Relaxed structures from a DFT study of an adlayer of CN on Al-terminated θ-CuAl2(001)

They can include metastable forms and reference structures, such as a clean host or a free molecule. Learned potentials proposed many of the starting structures, and made any amorphous part.

A slab (Al64CCu24N), relaxed in rev-vdW-DF2 with the first 48 atoms held:
90
Lattice="12.0884 0 0 0 12.0884 0 0 0 25" pbc="T T F"
Al 3.979 0.957 6
Al 10.023 0.957 6
Al 0.957 2.065 6
Al 7.001 2.065 6
Al 5.088 3.979 6
Al 11.132 3.979 6
Al 2.065 5.088 6
Al 8.11 5.088 6
Al 3.979 7.001 6
Al 10.023 7.001 6
Al 0.957 8.11 6
Al 7.001 8.11 6
Al 5.088 10.023 6
Al 11.132 10.023 6
Al 2.065 11.132 6
Al 8.11 11.132 6
Cu 0 0 7.218
Cu 6.044 0 7.218
Cu 3.022 3.022 7.218
Cu 9.066 3.022 7.218
Cu 0 6.044 7.218
Cu 6.044 6.044 7.218
Cu 3.022 9.066 7.218
Cu 9.066 9.066 7.218
Al 2.065 0.957 8.435
Al 8.11 0.957 8.435
Al 5.088 2.065 8.435
Al 11.132 2.065 8.435
Al 0.957 3.979 8.435
Al 7.001 3.979 8.435
Al 3.979 5.088 8.435
Al 10.023 5.088 8.435
Al 2.065 7.001 8.435
Al 8.11 7.001 8.435
Al 5.088 8.11 8.435
Al 11.132 8.11 8.435
Al 0.957 10.023 8.435
Al 7.001 10.023 8.435
Al 3.979 11.132 8.435
Al 10.023 11.132 8.435
Cu 0 0 9.653
Cu 6.044 0 9.653
Cu 3.022 3.022 9.653
Cu 9.066 3.022 9.653
Cu 0 6.044 9.653
Cu 6.044 6.044 9.653
Cu 3.022 9.066 9.653
Cu 9.066 9.066 9.653
Al 3.958 0.936 10.816
Al 10.01 0.949 10.813
Al 0.935 2.071 10.804
Al 6.984 2.08 10.815
Al 5.102 3.961 10.814
Al 11.152 3.969 10.802
Al 2.078 5.092 10.817
Al 8.131 5.109 10.818
Al 3.971 6.988 10.813
Al 10.027 7.005 10.765
Al 6.992 8.13 10.802
Al 5.094 10.001 10.805
Al 2.06 11.127 10.767
Al 8.114 11.144 10.817
Al 0.931 8.135 10.87
Al 11.157 9.997 10.87
Cu 6.035 0.005 12.115
Cu 3.028 3.013 12.114
Cu 9.056 3.026 12.113
Cu 6.048 6.033 12.113
Cu 0.006 6.06 12.14
Cu 2.998 9.058 12.139
Cu 9.082 9.073 12.14
Cu 12.079 12.064 12.138
Al 2.18 6.882 13.046
Al 9.905 11.246 13.046
Al 2.09 0.991 13.102
Al 8.07 0.992 13.144
Al 5.119 2.096 13.103
Al 11.143 2.095 13.104
Al 0.935 3.931 13.099
Al 6.968 3.946 13.106
Al 4.014 5.047 13.143
Al 9.994 5.034 13.104
Al 8.053 6.976 13.107
Al 5.117 8.12 13.104
Al 6.952 10 13.099
Al 4.009 11.161 13.099
Al 10.647 7.626 13.367
Al 1.389 10.456 13.359
C 11.72 8.698 14.696
N 0.466 9.533 14.791

A slab (Al64CCu24N), relaxed in rev-vdW-DF2 with the first 48 atoms held:
90
Lattice="12.0884 0 0 0 12.0884 0 0 0 25" pbc="T T F"
Al 3.979 0.957 6
Al 10.023 0.957 6
Al 0.957 2.065 6
Al 7.001 2.065 6
Al 5.088 3.979 6
Al 11.132 3.979 6
Al 2.065 5.088 6
Al 8.11 5.088 6
Al 3.979 7.001 6
Al 10.023 7.001 6
Al 0.957 8.11 6
Al 7.001 8.11 6
Al 5.088 10.023 6
Al 11.132 10.023 6
Al 2.065 11.132 6
Al 8.11 11.132 6
Cu 0 0 7.218
Cu 6.044 0 7.218
Cu 3.022 3.022 7.218
Cu 9.066 3.022 7.218
Cu 0 6.044 7.218
Cu 6.044 6.044 7.218
Cu 3.022 9.066 7.218
Cu 9.066 9.066 7.218
Al 2.065 0.957 8.435
Al 8.11 0.957 8.435
Al 5.088 2.065 8.435
Al 11.132 2.065 8.435
Al 0.957 3.979 8.435
Al 7.001 3.979 8.435
Al 3.979 5.088 8.435
Al 10.023 5.088 8.435
Al 2.065 7.001 8.435
Al 8.11 7.001 8.435
Al 5.088 8.11 8.435
Al 11.132 8.11 8.435
Al 0.957 10.023 8.435
Al 7.001 10.023 8.435
Al 3.979 11.132 8.435
Al 10.023 11.132 8.435
Cu 0 0 9.653
Cu 6.044 0 9.653
Cu 3.022 3.022 9.653
Cu 9.066 3.022 9.653
Cu 0 6.044 9.653
Cu 6.044 6.044 9.653
Cu 3.022 9.066 9.653
Cu 9.066 9.066 9.653
Al 3.955 0.937 10.828
Al 10.019 0.953 10.804
Al 0.944 2.061 10.831
Al 7.003 2.083 10.815
Al 5.108 3.983 10.837
Al 11.135 3.962 10.822
Al 2.084 5.107 10.829
Al 8.118 5.099 10.8
Al 0.957 8.104 10.803
Al 6.976 8.11 10.822
Al 5.09 10.024 10.797
Al 11.165 10.015 10.824
Al 8.111 11.171 10.822
Al 3.985 7.021 10.857
Al 10.025 6.968 10.857
Al 2.053 11.103 10.864
Cu 9.08 9.047 11.96
Cu 6.067 0.02 12.139
Cu 3.033 3.02 12.133
Cu 9.077 3.021 12.089
Cu 12.067 6.016 12.144
Cu 6.044 6.072 12.15
Cu 3.044 9.065 12.167
Cu 12.075 12.037 12.163
Al 2.1 0.911 13.115
Al 8.142 1.021 13.121
Al 5.191 2.176 13.075
Al 0.895 3.881 13.086
Al 9.95 5.06 13.098
Al 3.909 5.154 13.103
Al 5.259 8.274 13.081
Al 0.827 9.84 13.083
Al 3.974 11.169 13.129
Al 11.104 2.037 13.154
Al 7.08 4.033 13.18
Al 2.042 7 13.155
Al 8.063 6.904 13.342
Al 7.038 10.186 13.349
Al 9.992 11.26 13.276
Al 11.122 7.921 13.399
C 9.229 8.45 13.914
N 8.875 9.785 13.899

A slab (Al64CCu24N), relaxed in rev-vdW-DF2 with the first 48 atoms held:
90
Lattice="12.0884 0 0 0 12.0884 0 0 0 25" pbc="T T F"
Al 3.979 0.957 6
Al 10.023 0.957 6
Al 0.957 2.065 6
Al 7.001 2.065 6
Al 5.088 3.979 6
Al 11.132 3.979 6
Al 2.065 5.088 6
Al 8.11 5.088 6
Al 3.979 7.001 6
Al 10.023 7.001 6
Al 0.957 8.11 6
Al 7.001 8.11 6
Al 5.088 10.023 6
Al 11.132 10.023 6
Al 2.065 11.132 6
Al 8.11 11.132 6
Cu 0 0 7.218
Cu 6.044 0 7.218
Cu 3.022 3.022 7.218
Cu 9.066 3.022 7.218
Cu 0 6.044 7.218
Cu 6.044 6.044 7.218
Cu 3.022 9.066 7.218
Cu 9.066 9.066 7.218
Al 2.065 0.957 8.435
Al 8.11 0.957 8.435
Al 5.088 2.065 8.435
Al 11.132 2.065 8.435
Al 0.957 3.979 8.435
Al 7.001 3.979 8.435
Al 3.979 5.088 8.435
Al 10.023 5.088 8.435
Al 2.065 7.001 8.435
Al 8.11 7.001 8.435
Al 5.088 8.11 8.435
Al 11.132 8.11 8.435
Al 0.957 10.023 8.435
Al 7.001 10.023 8.435
Al 3.979 11.132 8.435
Al 10.023 11.132 8.435
Cu 0 0 9.653
Cu 6.044 0 9.653
Cu 3.022 3.022 9.653
Cu 9.066 3.022 9.653
Cu 0 6.044 9.653
Cu 6.044 6.044 9.653
Cu 3.022 9.066 9.653
Cu 9.066 9.066 9.653
Al 3.981 0.939 10.816
Al 9.997 0.931 10.79
Al 0.946 2.074 10.82
Al 6.989 2.079 10.806
Al 5.095 3.973 10.811
Al 11.14 3.968 10.821
Al 2.08 5.102 10.812
Al 8.115 5.114 10.813
Al 3.98 7.002 10.841
Al 10.005 7.003 10.816
Al 0.951 8.117 10.811
Al 6.994 8.133 10.786
Al 5.112 10.015 10.786
Al 11.146 10.011 10.806
Al 2.092 11.137 10.813
Al 8.095 11.118 10.878
Cu 3.019 3.012 12.126
Cu 9.063 3.051 12.121
Cu 12.078 6.041 12.126
Cu 6.035 6.064 12.128
Cu 3.043 9.057 12.128
Cu 9.055 9.1 12.134
Cu 0.029 12.085 12.121
Cu 6.077 12.076 12.134
Al 5.256 8.277 13.03
Al 2.151 0.88 13.081
Al 8.168 0.965 13.088
Al 5.117 2.082 13.102
Al 11.131 2.065 13.107
Al 0.903 3.924 13.088
Al 6.953 3.958 13.089
Al 3.941 5.111 13.103
Al 9.945 5.175 13.081
Al 2.087 6.964 13.104
Al 8.091 7.046 13.127
Al 11.15 8.139 13.101
Al 0.937 9.975 13.09
Al 4.022 11.115 13.126
Al 10.03 11.192 13.087
Al 7.124 10.146 13.427
C 7.506 10.534 15.324
N 7.702 10.738 16.457

A slab (Al64CCu24N), relaxed in rev-vdW-DF2 with the first 48 atoms held:
90
Lattice="12.0884 0 0 0 12.0884 0 0 0 25" pbc="T T F"
Al 3.979 0.957 6
Al 10.023 0.957 6
Al 0.957 2.065 6
Al 7.001 2.065 6
Al 5.088 3.979 6
Al 11.132 3.979 6
Al 2.065 5.088 6
Al 8.11 5.088 6
Al 3.979 7.001 6
Al 10.023 7.001 6
Al 0.957 8.11 6
Al 7.001 8.11 6
Al 5.088 10.023 6
Al 11.132 10.023 6
Al 2.065 11.132 6
Al 8.11 11.132 6
Cu 0 0 7.218
Cu 6.044 0 7.218
Cu 3.022 3.022 7.218
Cu 9.066 3.022 7.218
Cu 0 6.044 7.218
Cu 6.044 6.044 7.218
Cu 3.022 9.066 7.218
Cu 9.066 9.066 7.218
Al 2.065 0.957 8.435
Al 8.11 0.957 8.435
Al 5.088 2.065 8.435
Al 11.132 2.065 8.435
Al 0.957 3.979 8.435
Al 7.001 3.979 8.435
Al 3.979 5.088 8.435
Al 10.023 5.088 8.435
Al 2.065 7.001 8.435
Al 8.11 7.001 8.435
Al 5.088 8.11 8.435
Al 11.132 8.11 8.435
Al 0.957 10.023 8.435
Al 7.001 10.023 8.435
Al 3.979 11.132 8.435
Al 10.023 11.132 8.435
Cu 0 0 9.653
Cu 6.044 0 9.653
Cu 3.022 3.022 9.653
Cu 9.066 3.022 9.653
Cu 0 6.044 9.653
Cu 6.044 6.044 9.653
Cu 3.022 9.066 9.653
Cu 9.066 9.066 9.653
Al 3.971 0.939 10.794
Al 10 0.94 10.754
Al 0.938 2.076 10.818
Al 6.991 2.064 10.817
Al 5.096 3.964 10.814
Al 11.125 3.962 10.827
Al 2.068 5.091 10.826
Al 8.111 5.109 10.825
Al 3.969 6.987 10.822
Al 10.003 7.007 10.819
Al 0.94 8.12 10.808
Al 6.993 8.132 10.803
Al 5.113 10.01 10.79
Al 11.133 10.017 10.814
Al 2.091 11.132 10.807
Al 8.088 11.145 10.914
Cu 6.061 0.001 12.094
Cu 2.997 3.02 12.129
Cu 9.037 3.04 12.144
Cu 12.08 6.033 12.128
Cu 6.041 6.067 12.137
Cu 3.027 9.057 12.112
Cu 0.054 12.086 12.102
Cu 9.033 9.139 12.179
Al 10.006 11.306 13
Al 2.166 0.873 13.074
Al 11.058 1.988 13.146
Al 5.076 2.063 13.092
Al 0.833 3.868 13.075
Al 6.918 3.945 13.089
Al 3.943 5.113 13.105
Al 9.964 5.161 13.091
Al 2.09 6.967 13.099
Al 8.121 7.033 13.119
Al 11.145 8.137 13.106
Al 5.181 8.23 13.055
Al 0.929 9.972 13.089
Al 4.033 11.102 13.123
Al 8.052 1.085 13.268
Al 7.004 10.092 13.424
C 7.57 12.073 14.953
N 7.289 10.954 15.246

A slab (Al64CCu24N), relaxed in rev-vdW-DF2 with the first 48 atoms held:
90
Lattice="12.0884 0 0 0 12.0884 0 0 0 25" pbc="T T F"
Al 3.979 0.957 6
Al 10.023 0.957 6
Al 0.957 2.065 6
Al 7.001 2.065 6
Al 5.088 3.979 6
Al 11.132 3.979 6
Al 2.065 5.088 6
Al 8.11 5.088 6
Al 3.979 7.001 6
Al 10.023 7.001 6
Al 0.957 8.11 6
Al 7.001 8.11 6
Al 5.088 10.023 6
Al 11.132 10.023 6
Al 2.065 11.132 6
Al 8.11 11.132 6
Cu 0 0 7.218
Cu 6.044 0 7.218
Cu 3.022 3.022 7.218
Cu 9.066 3.022 7.218
Cu 0 6.044 7.218
Cu 6.044 6.044 7.218
Cu 3.022 9.066 7.218
Cu 9.066 9.066 7.218
Al 2.065 0.957 8.435
Al 8.11 0.957 8.435
Al 5.088 2.065 8.435
Al 11.132 2.065 8.435
Al 0.957 3.979 8.435
Al 7.001 3.979 8.435
Al 3.979 5.088 8.435
Al 10.023 5.088 8.435
Al 2.065 7.001 8.435
Al 8.11 7.001 8.435
Al 5.088 8.11 8.435
Al 11.132 8.11 8.435
Al 0.957 10.023 8.435
Al 7.001 10.023 8.435
Al 3.979 11.132 8.435
Al 10.023 11.132 8.435
Cu 0 0 9.653
Cu 6.044 0 9.653
Cu 3.022 3.022 9.653
Cu 9.066 3.022 9.653
Cu 0 6.044 9.653
Cu 6.044 6.044 9.653
Cu 3.022 9.066 9.653
Cu 9.066 9.066 9.653
Al 3.971 0.939 10.794
Al 10.006 0.949 10.753
Al 0.938 2.073 10.816
Al 7.002 2.057 10.833
Al 5.102 3.961 10.815
Al 11.124 3.961 10.829
Al 2.07 5.093 10.828
Al 8.113 5.115 10.818
Al 3.973 6.993 10.829
Al 10.005 7.009 10.818
Al 0.943 8.117 10.809
Al 6.993 8.131 10.799
Al 5.113 10.01 10.794
Al 11.135 10.016 10.82
Al 2.091 11.132 10.807
Al 8.094 11.158 10.897
Cu 6.067 0.004 12.097
Cu 2.999 3.021 12.128
Cu 9.038 3.046 12.145
Cu 12.078 6.023 12.132
Cu 6.04 6.069 12.131
Cu 3.037 9.057 12.117
Cu 0.051 12.081 12.104
Cu 9.046 9.142 12.171
Al 9.981 11.331 12.99
Al 2.156 0.883 13.078
Al 5.083 2.073 13.086
Al 0.826 3.849 13.073
Al 6.924 3.954 13.088
Al 3.942 5.118 13.103
Al 9.941 5.181 13.086
Al 2.085 6.969 13.106
Al 8.095 7.063 13.136
Al 11.151 8.129 13.106
Al 5.197 8.227 13.066
Al 0.933 9.966 13.086
Al 4.025 11.116 13.117
Al 11.04 1.971 13.16
Al 8.018 1.101 13.355
Al 7.011 10.091 13.385
C 7.334 11.394 14.973
N 7.602 0.42 15.275

A slab (Al64C4Cu24N4), relaxed in rev-vdW-DF2 with the first 48 atoms held:
96
Lattice="12.0884 0 0 0 12.0884 0 0 0 25" pbc="T T F"
Al 3.979 0.957 6
Al 10.023 0.957 6
Al 0.957 2.065 6
Al 7.001 2.065 6
Al 5.088 3.979 6
Al 11.132 3.979 6
Al 2.065 5.088 6
Al 8.11 5.088 6
Al 3.979 7.001 6
Al 10.023 7.001 6
Al 0.957 8.11 6
Al 7.001 8.11 6
Al 5.088 10.023 6
Al 11.132 10.023 6
Al 2.065 11.132 6
Al 8.11 11.132 6
Cu 0 0 7.218
Cu 6.044 0 7.218
Cu 3.022 3.022 7.218
Cu 9.066 3.022 7.218
Cu 0 6.044 7.218
Cu 6.044 6.044 7.218
Cu 3.022 9.066 7.218
Cu 9.066 9.066 7.218
Al 2.065 0.957 8.435
Al 8.11 0.957 8.435
Al 5.088 2.065 8.435
Al 11.132 2.065 8.435
Al 0.957 3.979 8.435
Al 7.001 3.979 8.435
Al 3.979 5.088 8.435
Al 10.023 5.088 8.435
Al 2.065 7.001 8.435
Al 8.11 7.001 8.435
Al 5.088 8.11 8.435
Al 11.132 8.11 8.435
Al 0.957 10.023 8.435
Al 7.001 10.023 8.435
Al 3.979 11.132 8.435
Al 10.023 11.132 8.435
Cu 0 0 9.653
Cu 6.044 0 9.653
Cu 3.022 3.022 9.653
Cu 9.066 3.022 9.653
Cu 0 6.044 9.653
Cu 6.044 6.044 9.653
Cu 3.022 9.066 9.653
Cu 9.066 9.066 9.653
Al 6.99 2.074 10.748
Al 5.092 10.03 10.741
Al 0.948 2.058 10.755
Al 5.095 3.987 10.793
Al 11.155 3.961 10.797
Al 8.139 5.103 10.78
Al 3.963 6.987 10.77
Al 9.991 6.978 10.782
Al 0.951 8.09 10.826
Al 11.137 10.003 10.755
Al 8.126 11.157 10.843
Al 3.929 0.933 10.86
Al 9.993 0.913 10.853
Al 2.056 5.11 10.91
Al 6.985 8.098 10.884
Al 2.079 11.16 10.886
Cu 6.019 0.04 12.132
Cu 9.057 3.01 12.101
Cu 0 6.024 12.092
Cu 6.068 6.082 12.075
Cu 2.968 3.067 12.176
Cu 9.008 9.019 12.162
Cu 2.999 9.052 12.176
Cu 12.066 12.083 12.156
Al 5.106 2.25 12.998
Al 11.171 2.224 13.004
Al 3.954 5.214 12.996
Al 0.859 9.879 13.024
Al 6.9 9.914 12.957
Al 7.07 4.136 13.139
Al 9.972 5.147 13.067
Al 11.049 7.983 13.136
Al 1.615 1.419 13.349
Al 1.995 7.075 13.282
Al 10.39 10.668 13.327
Al 7.621 1.486 13.36
Al 0.934 4.104 13.419
Al 8.083 6.967 13.404
Al 4.869 7.868 13.374
Al 4.459 10.606 13.359
C 3.38 11.726 14.63
C 8.681 0.383 14.675
N 2.544 0.465 14.755
N 9.49 11.611 14.757
C 1.47 6.002 14.966
C 6.122 7.508 14.97
N 7.262 7.3 15.237
N 1.172 4.894 15.28

A slab (Al64C4Cu24N4), relaxed in rev-vdW-DF2 with the first 48 atoms held:
96
Lattice="12.0884 0 0 0 12.0884 0 0 0 25" pbc="T T F"
Al 3.979 0.957 6
Al 10.023 0.957 6
Al 0.957 2.065 6
Al 7.001 2.065 6
Al 5.088 3.979 6
Al 11.132 3.979 6
Al 2.065 5.088 6
Al 8.11 5.088 6
Al 3.979 7.001 6
Al 10.023 7.001 6
Al 0.957 8.11 6
Al 7.001 8.11 6
Al 5.088 10.023 6
Al 11.132 10.023 6
Al 2.065 11.132 6
Al 8.11 11.132 6
Cu 0 0 7.218
Cu 6.044 0 7.218
Cu 3.022 3.022 7.218
Cu 9.066 3.022 7.218
Cu 0 6.044 7.218
Cu 6.044 6.044 7.218
Cu 3.022 9.066 7.218
Cu 9.066 9.066 7.218
Al 2.065 0.957 8.435
Al 8.11 0.957 8.435
Al 5.088 2.065 8.435
Al 11.132 2.065 8.435
Al 0.957 3.979 8.435
Al 7.001 3.979 8.435
Al 3.979 5.088 8.435
Al 10.023 5.088 8.435
Al 2.065 7.001 8.435
Al 8.11 7.001 8.435
Al 5.088 8.11 8.435
Al 11.132 8.11 8.435
Al 0.957 10.023 8.435
Al 7.001 10.023 8.435
Al 3.979 11.132 8.435
Al 10.023 11.132 8.435
Cu 0 0 9.653
Cu 6.044 0 9.653
Cu 3.022 3.022 9.653
Cu 9.066 3.022 9.653
Cu 0 6.044 9.653
Cu 6.044 6.044 9.653
Cu 3.022 9.066 9.653
Cu 9.066 9.066 9.653
Al 10.023 0.936 10.718
Al 2.07 5.11 10.718
Al 3.978 0.931 10.797
Al 6.99 2.078 10.818
Al 5.097 3.967 10.817
Al 8.111 5.115 10.795
Al 10.011 7.016 10.761
Al 0.926 8.139 10.832
Al 6.979 8.143 10.782
Al 5.109 9.989 10.784
Al 11.163 9.998 10.834
Al 2.076 11.118 10.758
Al 0.926 2.091 10.883
Al 11.162 3.951 10.883
Al 4.012 6.995 10.903
Al 8.077 11.14 10.903
Cu 6.025 6.053 12.098
Cu 12.024 6.062 12.134
Cu 9.012 9.126 12.15
Cu 0.061 12.073 12.131
Cu 6.061 12.078 12.096
Cu 3.021 3.019 12.151
Cu 9.072 3.016 12.152
Cu 3.069 9.011 12.152
Al 2.147 6.911 12.946
Al 9.942 11.23 12.947
Al 2.264 0.866 13.011
Al 9.817 5.166 13.008
Al 5.13 2.073 13.085
Al 6.967 3.968 13.085
Al 7.906 7.145 13.195
Al 4.157 11.006 13.184
Al 7.977 1.088 13.307
Al 10.696 1.613 13.32
Al 1.428 4.457 13.321
Al 4.136 4.934 13.323
Al 10.567 7.677 13.364
Al 5.124 8.111 13.412
Al 6.955 10.03 13.411
Al 1.469 10.421 13.35
C 0.35 3.382 14.635
N 11.623 2.533 14.75
C 11.704 8.722 14.659
N 0.488 9.515 14.747
C 4.535 6.121 14.961
C 7.557 12.015 14.962
N 4.745 7.259 15.228
N 7.333 10.879 15.227

A slab (Al64C4Cu24N4), relaxed in rev-vdW-DF2 with the first 48 atoms held:
96
Lattice="12.0884 0 0 0 12.0884 0 0 0 25" pbc="T T F"
Al 3.979 0.957 6
Al 10.023 0.957 6
Al 0.957 2.065 6
Al 7.001 2.065 6
Al 5.088 3.979 6
Al 11.132 3.979 6
Al 2.065 5.088 6
Al 8.11 5.088 6
Al 3.979 7.001 6
Al 10.023 7.001 6
Al 0.957 8.11 6
Al 7.001 8.11 6
Al 5.088 10.023 6
Al 11.132 10.023 6
Al 2.065 11.132 6
Al 8.11 11.132 6
Cu 0 0 7.218
Cu 6.044 0 7.218
Cu 3.022 3.022 7.218
Cu 9.066 3.022 7.218
Cu 0 6.044 7.218
Cu 6.044 6.044 7.218
Cu 3.022 9.066 7.218
Cu 9.066 9.066 7.218
Al 2.065 0.957 8.435
Al 8.11 0.957 8.435
Al 5.088 2.065 8.435
Al 11.132 2.065 8.435
Al 0.957 3.979 8.435
Al 7.001 3.979 8.435
Al 3.979 5.088 8.435
Al 10.023 5.088 8.435
Al 2.065 7.001 8.435
Al 8.11 7.001 8.435
Al 5.088 8.11 8.435
Al 11.132 8.11 8.435
Al 0.957 10.023 8.435
Al 7.001 10.023 8.435
Al 3.979 11.132 8.435
Al 10.023 11.132 8.435
Cu 0 0 9.653
Cu 6.044 0 9.653
Cu 3.022 3.022 9.653
Cu 9.066 3.022 9.653
Cu 0 6.044 9.653
Cu 6.044 6.044 9.653
Cu 3.022 9.066 9.653
Cu 9.066 9.066 9.653
Al 6.993 2.081 10.748
Al 11.142 3.971 10.747
Al 0.951 8.114 10.747
Al 6.987 8.123 10.745
Al 11.146 10 10.723
Al 3.955 0.932 10.759
Al 9.98 0.924 10.844
Al 0.953 2.054 10.813
Al 5.09 3.966 10.751
Al 8.138 5.123 10.848
Al 5.076 10.03 10.808
Al 8.163 11.157 10.838
Al 2.09 5.133 10.865
Al 3.925 6.975 10.86
Al 9.989 6.963 10.853
Al 2.048 11.156 10.911
Cu 6.089 0.024 12.084
Cu 3.002 3.022 12.131
Cu 9.048 3.023 12.143
Cu 0.006 6.061 12.146
Cu 6.008 6.052 12.141
Cu 9.054 9.069 12.127
Cu 12.083 12.079 12.107
Cu 2.971 9.133 12.183
Al 11.179 2.064 13.025
Al 0.935 3.915 13.044
Al 6.903 3.917 12.999
Al 5.054 8.207 13.032
Al 11.207 8.222 12.991
Al 6.925 10.048 13.024
Al 3.958 11.291 13.022
Al 4.905 1.889 13.246
Al 2.01 1.069 13.28
Al 7.622 1.399 13.343
Al 4.366 4.626 13.319
Al 10.442 4.669 13.324
Al 1.673 7.44 13.325
Al 7.619 7.476 13.336
Al 10.388 10.783 13.255
Al 0.997 10.14 13.45
C 8.686 0.353 14.69
C 3.343 5.684 14.688
C 8.691 6.412 14.673
N 9.528 5.579 14.774
N 2.525 6.532 14.817
N 9.528 11.613 14.787
C 1.532 0 14.991
N 1.255 10.969 15.286

A slab (Al64C4Cu24N4), relaxed in rev-vdW-DF2 with the first 48 atoms held:
96
Lattice="12.0884 0 0 0 12.0884 0 0 0 25" pbc="T T F"
Al 3.979 0.957 6
Al 10.023 0.957 6
Al 0.957 2.065 6
Al 7.001 2.065 6
Al 5.088 3.979 6
Al 11.132 3.979 6
Al 2.065 5.088 6
Al 8.11 5.088 6
Al 3.979 7.001 6
Al 10.023 7.001 6
Al 0.957 8.11 6
Al 7.001 8.11 6
Al 5.088 10.023 6
Al 11.132 10.023 6
Al 2.065 11.132 6
Al 8.11 11.132 6
Cu 0 0 7.218
Cu 6.044 0 7.218
Cu 3.022 3.022 7.218
Cu 9.066 3.022 7.218
Cu 0 6.044 7.218
Cu 6.044 6.044 7.218
Cu 3.022 9.066 7.218
Cu 9.066 9.066 7.218
Al 2.065 0.957 8.435
Al 8.11 0.957 8.435
Al 5.088 2.065 8.435
Al 11.132 2.065 8.435
Al 0.957 3.979 8.435
Al 7.001 3.979 8.435
Al 3.979 5.088 8.435
Al 10.023 5.088 8.435
Al 2.065 7.001 8.435
Al 8.11 7.001 8.435
Al 5.088 8.11 8.435
Al 11.132 8.11 8.435
Al 0.957 10.023 8.435
Al 7.001 10.023 8.435
Al 3.979 11.132 8.435
Al 10.023 11.132 8.435
Cu 0 0 9.653
Cu 6.044 0 9.653
Cu 3.022 3.022 9.653
Cu 9.066 3.022 9.653
Cu 0 6.044 9.653
Cu 6.044 6.044 9.653
Cu 3.022 9.066 9.653
Cu 9.066 9.066 9.653
Al 5.123 3.93 10.711
Al 0.918 8.16 10.709
Al 3.972 0.951 10.776
Al 10.014 0.955 10.786
Al 7.021 2.022 10.841
Al 0.917 2.058 10.839
Al 11.159 3.91 10.768
Al 2.106 5.135 10.826
Al 8.125 5.094 10.837
Al 3.933 6.96 10.83
Al 10.013 6.98 10.83
Al 6.966 8.189 10.759
Al 5.121 10.033 10.839
Al 11.107 10.068 10.836
Al 2.079 11.139 10.77
Al 8.118 11.136 10.782
Cu 12.02 0.014 12.14
Cu 2.975 3.017 12.115
Cu 0.021 6.025 12.135
Cu 6.007 6.051 12.129
Cu 3.07 9.055 12.125
Cu 9.091 9.142 12.144
Cu 6.111 12.075 12.144
Cu 9.036 2.955 12.15
Al 2.088 0.87 13.039
Al 0.915 3.937 12.985
Al 6.898 3.936 13.017
Al 10.092 4.958 13.042
Al 8.054 7.104 12.963
Al 11.236 8.149 13.008
Al 5.156 8.16 12.976
Al 3.956 11.203 13.048
Al 4.919 1.933 13.205
Al 1.103 10.12 13.162
Al 4.342 4.642 13.272
Al 1.737 7.378 13.255
Al 10.211 1.178 13.519
Al 7.922 10.919 13.52
Al 7.559 1.452 13.592
Al 10.569 10.637 13.576
C 11.448 2.348 14.597
N 0.21 3.175 14.634
C 8.882 6.22 14.56
N 5.873 8.886 14.643
C 6.712 9.726 14.607
C 3.362 5.69 14.674
N 2.553 6.546 14.81
N 9.653 5.402 14.967

A slab (Al64C6Cu24N6), relaxed in rev-vdW-DF2 with the first 48 atoms held:
100
Lattice="12.0884 0 0 0 12.0884 0 0 0 25" pbc="T T F"
Al 3.979 0.957 6
Al 10.023 0.957 6
Al 0.957 2.065 6
Al 7.001 2.065 6
Al 5.088 3.979 6
Al 11.132 3.979 6
Al 2.065 5.088 6
Al 8.11 5.088 6
Al 3.979 7.001 6
Al 10.023 7.001 6
Al 0.957 8.11 6
Al 7.001 8.11 6
Al 5.088 10.023 6
Al 11.132 10.023 6
Al 2.065 11.132 6
Al 8.11 11.132 6
Cu 0 0 7.218
Cu 6.044 0 7.218
Cu 3.022 3.022 7.218
Cu 9.066 3.022 7.218
Cu 0 6.044 7.218
Cu 6.044 6.044 7.218
Cu 3.022 9.066 7.218
Cu 9.066 9.066 7.218
Al 2.065 0.957 8.435
Al 8.11 0.957 8.435
Al 5.088 2.065 8.435
Al 11.132 2.065 8.435
Al 0.957 3.979 8.435
Al 7.001 3.979 8.435
Al 3.979 5.088 8.435
Al 10.023 5.088 8.435
Al 2.065 7.001 8.435
Al 8.11 7.001 8.435
Al 5.088 8.11 8.435
Al 11.132 8.11 8.435
Al 0.957 10.023 8.435
Al 7.001 10.023 8.435
Al 3.979 11.132 8.435
Al 10.023 11.132 8.435
Cu 0 0 9.653
Cu 6.044 0 9.653
Cu 3.022 3.022 9.653
Cu 9.066 3.022 9.653
Cu 0 6.044 9.653
Cu 6.044 6.044 9.653
Cu 3.022 9.066 9.653
Cu 9.066 9.066 9.653
Al 10.018 0.949 10.735
Al 6.985 8.132 10.711
Al 3.984 0.954 10.783
Al 0.948 2.103 10.823
Al 5.099 3.951 10.822
Al 11.101 3.981 10.816
Al 2.051 5.097 10.76
Al 8.14 5.119 10.803
Al 9.972 6.958 10.817
Al 0.956 8.13 10.82
Al 5.088 10.008 10.778
Al 11.189 10.022 10.8
Al 2.06 11.118 10.798
Al 6.954 2.043 10.854
Al 4.005 6.993 10.862
Al 8.071 11.127 10.889
Cu 0.08 0.07 12.133
Cu 3.074 2.999 12.118
Cu 9.024 3.006 12.126
Cu 6.057 6.078 12.101
Cu 9.02 9.063 12.15
Cu 5.995 12.028 12.121
Cu 12.017 5.968 12.166
Cu 3.091 9.078 12.156
Al 2.14 6.971 12.947
Al 11.175 8.159 12.917
Al 9.976 11.174 12.924
Al 6.976 3.985 12.966
Al 8.011 0.951 13.213
Al 4.078 5.043 13.228
Al 7.713 7.389 13.283
Al 10.624 1.55 13.393
Al 4.21 1.143 13.517
Al 1.605 1.502 13.495
Al 1.513 4.499 13.452
Al 10.526 4.471 13.508
Al 5.07 8.005 13.5
Al 7.088 10.024 13.506
Al 4.505 10.597 13.457
Al 1.907 10.954 13.521
C 0.558 2.982 14.342
N 11.332 2.989 14.415
C 0.039 9.126 14.403
C 6.012 3.03 14.461
C 9.368 5.617 14.687
N 8.575 6.49 14.748
N 5.236 2.205 14.806
N 0.838 9.912 14.777
C 4.552 6.041 14.989
C 7.623 12.005 14.963
N 4.791 7.156 15.325
N 7.44 10.882 15.312
